Relaxed structures from a DFT study of Al(iPr-amd)(C2H5) adsorbed on Al-terminated θ-CuAl2(001)

They can include metastable forms and reference structures, such as a clean host or a free molecule. Learned potentials proposed many of the starting structures, and made any amorphous part.

A slab (Al81C10Cu30H22N2), relaxed in rev-vdW-DF2 with the first 60 atoms held:
145
Lattice="13.5152 0 0 0 13.5152 0 0 0 25" pbc="T T F"
Al 2.275 0.068 6
Al 5.474 0.428 6
Al 13.447 2.275 6
Al 3.131 2.635 6
Al 7.681 2.771 6
Al 10.88 3.131 6
Al 5.338 4.978 6
Al 8.537 5.338 6
Al 13.087 5.474 6
Al 2.771 5.834 6
Al 10.744 7.681 6
Al 0.428 8.041 6
Al 4.978 8.177 6
Al 8.177 8.537 6
Al 2.635 10.384 6
Al 5.834 10.744 6
Al 10.384 10.88 6
Al 0.068 11.24 6
Al 8.041 13.087 6
Al 11.24 13.447 6
Cu 0 0 7.218
Cu 9.461 1.352 7.218
Cu 5.406 2.703 7.218
Cu 1.352 4.055 7.218
Cu 10.812 5.406 7.218
Cu 6.758 6.758 7.218
Cu 2.703 8.109 7.218
Cu 12.164 9.461 7.218
Cu 8.109 10.812 7.218
Cu 4.055 12.164 7.218
Al 3.987 0.924 8.435
Al 7.186 1.284 8.435
Al 11.736 1.419 8.435
Al 1.419 1.779 8.435
Al 9.393 3.627 8.435
Al 12.591 3.987 8.435
Al 3.627 4.122 8.435
Al 6.826 4.482 8.435
Al 1.284 6.33 8.435
Al 4.482 6.69 8.435
Al 9.033 6.826 8.435
Al 12.232 7.186 8.435
Al 6.69 9.033 8.435
Al 9.889 9.393 8.435
Al 0.924 9.529 8.435
Al 4.122 9.889 8.435
Al 12.096 11.736 8.435
Al 1.779 12.096 8.435
Al 6.33 12.232 8.435
Al 9.529 12.591 8.435
Cu 0 0 9.653
Cu 9.461 1.352 9.653
Cu 5.406 2.703 9.653
Cu 1.352 4.055 9.653
Cu 10.812 5.406 9.653
Cu 6.758 6.758 9.653
Cu 2.703 8.109 9.653
Cu 12.164 9.461 9.653
Cu 8.109 10.812 9.653
Cu 4.055 12.164 9.653
Al 2.256 0.112 10.793
Al 5.54 0.387 10.82
Al 13.437 2.291 10.799
Al 3.136 2.628 10.804
Al 7.685 2.781 10.829
Al 10.901 3.134 10.802
Al 5.334 4.971 10.814
Al 8.527 5.325 10.809
Al 13.093 5.486 10.812
Al 2.798 5.814 10.818
Al 10.721 7.691 10.794
Al 0.411 8.02 10.799
Al 4.963 8.187 10.798
Al 8.192 8.551 10.84
Al 2.57 10.383 10.77
Al 5.816 10.72 10.763
Al 10.37 10.901 10.812
Al 0.051 11.237 10.813
Al 11.221 13.421 10.781
Al 8.085 13.054 10.89
Cu 13.497 0.005 12.102
Cu 9.462 1.392 12.097
Cu 1.367 4.063 12.123
Cu 10.824 5.41 12.113
Cu 6.762 6.771 12.128
Cu 2.692 8.074 12.111
Cu 12.171 9.472 12.106
Cu 3.933 12.184 12.066
Cu 5.458 2.645 12.151
Cu 8.094 10.879 12.293
Al 3.866 0.969 13.014
Al 7.195 1.046 13.027
Al 11.754 1.48 13.03
Al 6.477 9.049 12.999
Al 11.97 11.768 13.02
Al 1.39 1.791 13.117
Al 9.344 3.671 13.075
Al 12.591 3.954 13.091
Al 3.665 4.115 13.098
Al 6.853 4.481 13.105
Al 1.201 6.344 13.072
Al 4.47 6.608 13.082
Al 9.065 6.87 13.076
Al 12.236 7.199 13.094
Al 9.935 9.34 13.084
Al 0.927 9.518 13.098
Al 3.985 9.903 13.084
Al 1.679 12.023 13.056
Al 5.978 11.98 13.209
Al 9.61 12.806 13.328
Al 8 11.043 14.851
C 7.336 13.491 14.935
N 6.436 12.267 15.052
N 8.739 12.898 15.095
H 3.684 12.659 15.204
H 7.115 7.926 15.514
H 11.01 1.116 15.607
H 7.549 2.041 15.589
H 5.918 1.396 15.707
C 6.976 1.138 15.854
H 11.393 12.254 15.851
H 9.48 1.913 16.021
H 9.253 9.15 16.026
H 5.239 10.913 16.007
C 8.285 9.634 16.25
C 5.504 11.971 16.196
C 4.187 12.749 16.178
C 10.162 1.107 16.314
C 9.51 13.236 16.34
H 4.323 0.3 16.404
C 7.218 8.542 16.423
H 6.222 8.958 16.641
C 10.607 12.205 16.621
H 10.231 11.175 16.656
H 7.136 0.948 16.927
H 3.509 12.334 16.94
H 7.475 7.853 17.245
H 8.437 10.148 17.216
H 8.797 13.2 17.184
H 10.567 1.346 17.31
H 7.153 11.652 17.623
C 6.127 12.039 17.597
H 11.072 12.428 17.592
H 6.13 13.064 17.993
H 5.526 11.427 18.286

A slab (Al81C10Cu30H22N2), relaxed in rev-vdW-DF2 with the first 60 atoms held:
145
Lattice="13.5152 0 0 0 13.5152 0 0 0 25" pbc="T T F"
Al 2.275 0.068 6
Al 5.474 0.428 6
Al 13.447 2.275 6
Al 3.131 2.635 6
Al 7.681 2.771 6
Al 10.88 3.131 6
Al 5.338 4.978 6
Al 8.537 5.338 6
Al 13.087 5.474 6
Al 2.771 5.834 6
Al 10.744 7.681 6
Al 0.428 8.041 6
Al 4.978 8.177 6
Al 8.177 8.537 6
Al 2.635 10.384 6
Al 5.834 10.744 6
Al 10.384 10.88 6
Al 0.068 11.24 6
Al 8.041 13.087 6
Al 11.24 13.447 6
Cu 0 0 7.218
Cu 9.461 1.352 7.218
Cu 5.406 2.703 7.218
Cu 1.352 4.055 7.218
Cu 10.812 5.406 7.218
Cu 6.758 6.758 7.218
Cu 2.703 8.109 7.218
Cu 12.164 9.461 7.218
Cu 8.109 10.812 7.218
Cu 4.055 12.164 7.218
Al 3.987 0.924 8.435
Al 7.186 1.284 8.435
Al 11.736 1.419 8.435
Al 1.419 1.779 8.435
Al 9.393 3.627 8.435
Al 12.591 3.987 8.435
Al 3.627 4.122 8.435
Al 6.826 4.482 8.435
Al 1.284 6.33 8.435
Al 4.482 6.69 8.435
Al 9.033 6.826 8.435
Al 12.232 7.186 8.435
Al 6.69 9.033 8.435
Al 9.889 9.393 8.435
Al 0.924 9.529 8.435
Al 4.122 9.889 8.435
Al 12.096 11.736 8.435
Al 1.779 12.096 8.435
Al 6.33 12.232 8.435
Al 9.529 12.591 8.435
Cu 0 0 9.653
Cu 9.461 1.352 9.653
Cu 5.406 2.703 9.653
Cu 1.352 4.055 9.653
Cu 10.812 5.406 9.653
Cu 6.758 6.758 9.653
Cu 2.703 8.109 9.653
Cu 12.164 9.461 9.653
Cu 8.109 10.812 9.653
Cu 4.055 12.164 9.653
Al 2.285 0.088 10.805
Al 5.482 0.411 10.795
Al 13.428 2.286 10.784
Al 3.13 2.621 10.795
Al 7.703 2.766 10.833
Al 10.908 3.106 10.812
Al 5.323 4.972 10.815
Al 8.53 5.311 10.787
Al 13.092 5.491 10.821
Al 2.788 5.827 10.815
Al 10.735 7.69 10.8
Al 0.41 8.035 10.809
Al 4.962 8.158 10.817
Al 8.19 8.49 10.797
Al 2.595 10.379 10.801
Al 5.792 10.675 10.76
Al 10.384 10.96 10.824
Al 0.064 11.236 10.827
Al 8.028 13.093 10.77
Al 11.243 13.502 10.877
Cu 5.411 2.689 12.126
Cu 1.355 4.083 12.106
Cu 10.844 5.415 12.109
Cu 6.741 6.723 12.112
Cu 2.693 8.098 12.121
Cu 8.048 10.702 12.074
Cu 4.022 12.154 12.105
Cu 0.044 13.502 12.09
Cu 12.127 9.541 12.153
Cu 9.522 1.289 12.3
Al 7.09 1.142 13.02
Al 1.474 1.808 13.032
Al 9.38 3.691 13.046
Al 9.835 9.255 13.023
Al 11.899 11.899 13.01
Al 6.259 12.157 13.024
Al 3.931 0.929 13.087
Al 12.572 3.888 13.058
Al 3.63 4.13 13.096
Al 6.887 4.451 13.072
Al 1.206 6.359 13.08
Al 4.453 6.619 13.091
Al 9.015 6.776 13.111
Al 12.249 7.227 13.097
Al 6.585 8.977 13.075
Al 0.912 9.529 13.107
Al 4.124 9.879 13.092
Al 1.753 12.005 13.068
Al 11.966 1.363 13.307
Al 9.068 12.466 13.258
Al 9.652 1.152 14.857
C 11.171 12.645 14.927
N 11.543 0.586 15.08
N 9.639 12.659 15.08
H 0.736 0.673 15.313
H 8.304 10.194 15.516
H 11.696 10.628 15.519
H 9.764 4.301 15.677
H 13.001 11.795 15.675
H 7.825 2.645 15.838
C 11.919 11.663 15.82
H 6.914 12.165 15.761
H 12.311 2.221 16.037
C 12.32 1.135 16.248
C 8.831 2.377 16.214
H 9.933 10.065 16.221
C 0.281 0.724 16.314
C 8.957 10.549 16.33
C 9.019 12.08 16.317
H 7.511 0.176 16.44
C 7.592 12.6 16.513
C 9.593 3.667 16.564
H 0.427 13.266 16.801
H 0.842 1.472 16.896
H 11.705 11.755 16.897
H 10.581 3.462 17.002
H 8.65 1.803 17.14
H 9.624 12.423 17.177
H 9.033 4.282 17.287
H 8.519 10.206 17.28
H 7.228 12.295 17.506
C 11.67 0.933 17.623
H 10.599 1.169 17.62
H 11.8 13.422 17.991
H 12.157 1.602 18.35

A slab (Al81C10Cu30H22N2), relaxed in rev-vdW-DF2 with the first 60 atoms held:
145
Lattice="13.5152 0 0 0 13.5152 0 0 0 25" pbc="T T F"
Al 2.275 0.068 6
Al 5.474 0.428 6
Al 13.447 2.275 6
Al 3.131 2.635 6
Al 7.681 2.771 6
Al 10.88 3.131 6
Al 5.338 4.978 6
Al 8.537 5.338 6
Al 13.087 5.474 6
Al 2.771 5.834 6
Al 10.744 7.681 6
Al 0.428 8.041 6
Al 4.978 8.177 6
Al 8.177 8.537 6
Al 2.635 10.384 6
Al 5.834 10.744 6
Al 10.384 10.88 6
Al 0.068 11.24 6
Al 8.041 13.087 6
Al 11.24 13.447 6
Cu 0 0 7.218
Cu 9.461 1.352 7.218
Cu 5.406 2.703 7.218
Cu 1.352 4.055 7.218
Cu 10.812 5.406 7.218
Cu 6.758 6.758 7.218
Cu 2.703 8.109 7.218
Cu 12.164 9.461 7.218
Cu 8.109 10.812 7.218
Cu 4.055 12.164 7.218
Al 3.987 0.924 8.435
Al 7.186 1.284 8.435
Al 11.736 1.419 8.435
Al 1.419 1.779 8.435
Al 9.393 3.627 8.435
Al 12.591 3.987 8.435
Al 3.627 4.122 8.435
Al 6.826 4.482 8.435
Al 1.284 6.33 8.435
Al 4.482 6.69 8.435
Al 9.033 6.826 8.435
Al 12.232 7.186 8.435
Al 6.69 9.033 8.435
Al 9.889 9.393 8.435
Al 0.924 9.529 8.435
Al 4.122 9.889 8.435
Al 12.096 11.736 8.435
Al 1.779 12.096 8.435
Al 6.33 12.232 8.435
Al 9.529 12.591 8.435
Cu 0 0 9.653
Cu 9.461 1.352 9.653
Cu 5.406 2.703 9.653
Cu 1.352 4.055 9.653
Cu 10.812 5.406 9.653
Cu 6.758 6.758 9.653
Cu 2.703 8.109 9.653
Cu 12.164 9.461 9.653
Cu 8.109 10.812 9.653
Cu 4.055 12.164 9.653
Al 5.488 0.419 10.823
Al 13.432 2.267 10.789
Al 3.1 2.595 10.798
Al 7.697 2.771 10.813
Al 10.902 3.104 10.776
Al 5.319 4.984 10.811
Al 8.536 5.316 10.819
Al 2.779 5.829 10.812
Al 10.744 7.685 10.816
Al 0.422 8.035 10.824
Al 4.988 8.202 10.814
Al 8.208 8.535 10.815
Al 2.606 10.41 10.771
Al 5.826 10.745 10.824
Al 10.416 10.927 10.773
Al 0.079 11.255 10.809
Al 2.256 0.057 10.877
Al 13.076 5.476 10.856
Al 8.064 13.091 10.855
Al 11.275 13.459 10.859
Cu 5.408 2.704 12.122
Cu 1.314 4.091 12.101
Cu 6.768 6.765 12.128
Cu 2.705 8.11 12.122
Cu 12.19 9.495 12.127
Cu 8.121 10.82 12.132
Cu 0.023 13.508 12.051
Cu 9.546 1.32 12.179
Cu 10.839 5.366 12.152
Cu 3.985 12.181 12.188
Al 3.881 0.992 13.039
Al 12.476 3.622 13.036
Al 1.031 9.723 12.969
Al 9.763 12.465 13.03
Al 7.207 1.256 13.093
Al 1.322 1.895 13.144
Al 9.337 3.618 13.061
Al 3.6 4.144 13.075
Al 6.858 4.472 13.089
Al 1.219 6.367 13.088
Al 4.466 6.627 13.075
Al 9.081 6.896 13.065
Al 12.25 7.197 13.113
Al 6.64 9.061 13.077
Al 9.922 9.398 13.089
Al 4.146 9.889 13.075
Al 6.333 12.29 13.09
Al 12.367 11.69 13.325
Al 11.827 1.004 13.542
Al 1.696 12.285 13.471
C 12.979 12.335 15.225
H 9.992 1.749 15.31
N 0.98 12.625 15.319
N 12.339 0.23 15.376
Al 0.605 1.056 15.465
H 2.739 10.344 15.669
H 3.712 12.606 15.672
H 12.744 10.27 15.8
H 2.07 3.822 15.911
H 11.353 11.274 16.169
C 12.453 11.263 16.176
C 10.553 1.727 16.259
H 11.241 2.589 16.278
H 10.565 13.113 16.326
C 11.306 0.41 16.447
H 1.152 9.979 16.375
H 3.212 2.616 16.516
C 2.046 10.6 16.488
C 1.76 12.106 16.495
H 2.983 0.418 16.615
C 3.101 12.842 16.56
C 2.282 3.154 16.763
C 1.105 2.201 17.021
H 9.824 1.856 17.072
H 0.205 2.803 17.249
H 12.785 11.33 17.224
H 2.537 10.321 17.434
H 1.191 12.351 17.414
H 3.664 12.519 17.448
H 2.5 3.795 17.634
C 11.858 0.37 17.88
H 1.289 1.59 17.924
H 12.579 13.077 18.044
H 12.35 1.319 18.135
H 11.027 0.223 18.587

A slab (Al81C10Cu30H22N2), relaxed in rev-vdW-DF2 with the first 60 atoms held:
145
Lattice="13.5152 0 0 0 13.5152 0 0 0 25" pbc="T T F"
Al 2.275 0.068 6
Al 5.474 0.428 6
Al 13.447 2.275 6
Al 3.131 2.635 6
Al 7.681 2.771 6
Al 10.88 3.131 6
Al 5.338 4.978 6
Al 8.537 5.338 6
Al 13.087 5.474 6
Al 2.771 5.834 6
Al 10.744 7.681 6
Al 0.428 8.041 6
Al 4.978 8.177 6
Al 8.177 8.537 6
Al 2.635 10.384 6
Al 5.834 10.744 6
Al 10.384 10.88 6
Al 0.068 11.24 6
Al 8.041 13.087 6
Al 11.24 13.447 6
Cu 0 0 7.218
Cu 9.461 1.352 7.218
Cu 5.406 2.703 7.218
Cu 1.352 4.055 7.218
Cu 10.812 5.406 7.218
Cu 6.758 6.758 7.218
Cu 2.703 8.109 7.218
Cu 12.164 9.461 7.218
Cu 8.109 10.812 7.218
Cu 4.055 12.164 7.218
Al 3.987 0.924 8.435
Al 7.186 1.284 8.435
Al 11.736 1.419 8.435
Al 1.419 1.779 8.435
Al 9.393 3.627 8.435
Al 12.591 3.987 8.435
Al 3.627 4.122 8.435
Al 6.826 4.482 8.435
Al 1.284 6.33 8.435
Al 4.482 6.69 8.435
Al 9.033 6.826 8.435
Al 12.232 7.186 8.435
Al 6.69 9.033 8.435
Al 9.889 9.393 8.435
Al 0.924 9.529 8.435
Al 4.122 9.889 8.435
Al 12.096 11.736 8.435
Al 1.779 12.096 8.435
Al 6.33 12.232 8.435
Al 9.529 12.591 8.435
Cu 0 0 9.653
Cu 9.461 1.352 9.653
Cu 5.406 2.703 9.653
Cu 1.352 4.055 9.653
Cu 10.812 5.406 9.653
Cu 6.758 6.758 9.653
Cu 2.703 8.109 9.653
Cu 12.164 9.461 9.653
Cu 8.109 10.812 9.653
Cu 4.055 12.164 9.653
Al 2.274 0.14 10.828
Al 5.471 0.428 10.823
Al 13.43 2.285 10.775
Al 7.69 2.792 10.801
Al 10.885 3.123 10.795
Al 5.304 4.99 10.778
Al 8.536 5.325 10.799
Al 13.12 5.454 10.843
Al 2.776 5.809 10.816
Al 10.721 7.676 10.816
Al 0.432 7.999 10.789
Al 4.985 8.203 10.811
Al 8.188 8.534 10.815
Al 2.624 10.399 10.808
Al 5.817 10.744 10.812
Al 10.367 10.857 10.814
Al 0.08 11.194 10.799
Al 8.001 13.085 10.804
Al 11.194 13.373 10.76
Al 3.126 2.691 10.882
Cu 9.423 1.339 12.104
Cu 5.432 2.712 12.092
Cu 10.814 5.403 12.129
Cu 6.756 6.779 12.107
Cu 2.73 8.128 12.104
Cu 12.149 9.408 12.111
Cu 8.093 10.809 12.121
Cu 13.435 13.405 12.071
Cu 4.015 12.239 12.156
Cu 1.393 3.969 12.312
Al 3.822 1.084 13.004
Al 11.674 1.397 12.985
Al 6.883 4.496 13.025
Al 4.451 6.587 13.013
Al 12.363 7.127 13.024
Al 7.156 1.227 13.074
Al 9.346 3.629 13.094
Al 12.493 3.873 13.056
Al 1.363 6.36 13.14
Al 9.03 6.847 13.095
Al 6.622 9.058 13.085
Al 9.856 9.334 13.095
Al 0.905 9.478 13.111
Al 4.153 9.927 13.092
Al 11.995 11.657 13.071
Al 1.713 11.97 13.05
Al 6.322 12.26 13.097
Al 9.545 12.576 13.085
Al 1.044 1.61 13.222
Al 3.798 4.082 13.318
C 3.065 1.828 14.908
Al 1.416 3.766 14.917
N 1.541 1.766 15.085
N 3.37 3.313 15.081
H 12.763 0.132 15.15
H 4.91 0.83 15.475
H 6.083 4.235 15.579
H 3.472 13.35 15.632
C 3.853 0.856 15.785
H 4.295 5.866 15.848
H 12.776 6.288 15.777
H 12.459 1.657 16.038
H 5.897 2.511 15.959
C 13.007 0.702 16.059
H 1.473 13.448 16.113
C 0.995 0.926 16.2
C 5.611 3.521 16.276
C 4.098 3.748 16.322
H 0.852 6.708 16.409
H 13.013 3.922 16.542
C 0.404 4.551 16.454
C 13.514 6.024 16.55
C 3.844 5.227 16.623
H 2.776 5.472 16.687
H 12.642 0.121 16.919
H 3.834 1.065 16.866
H 3.684 3.167 17.165
H 6.046 3.705 17.271
H 1.023 4.285 17.331
H 13.062 6.256 17.528
C 1.261 1.469 17.613
H 4.308 5.487 17.587
H 2.265 1.889 17.738
H 0.533 2.247 17.877
H 1.151 0.649 18.339
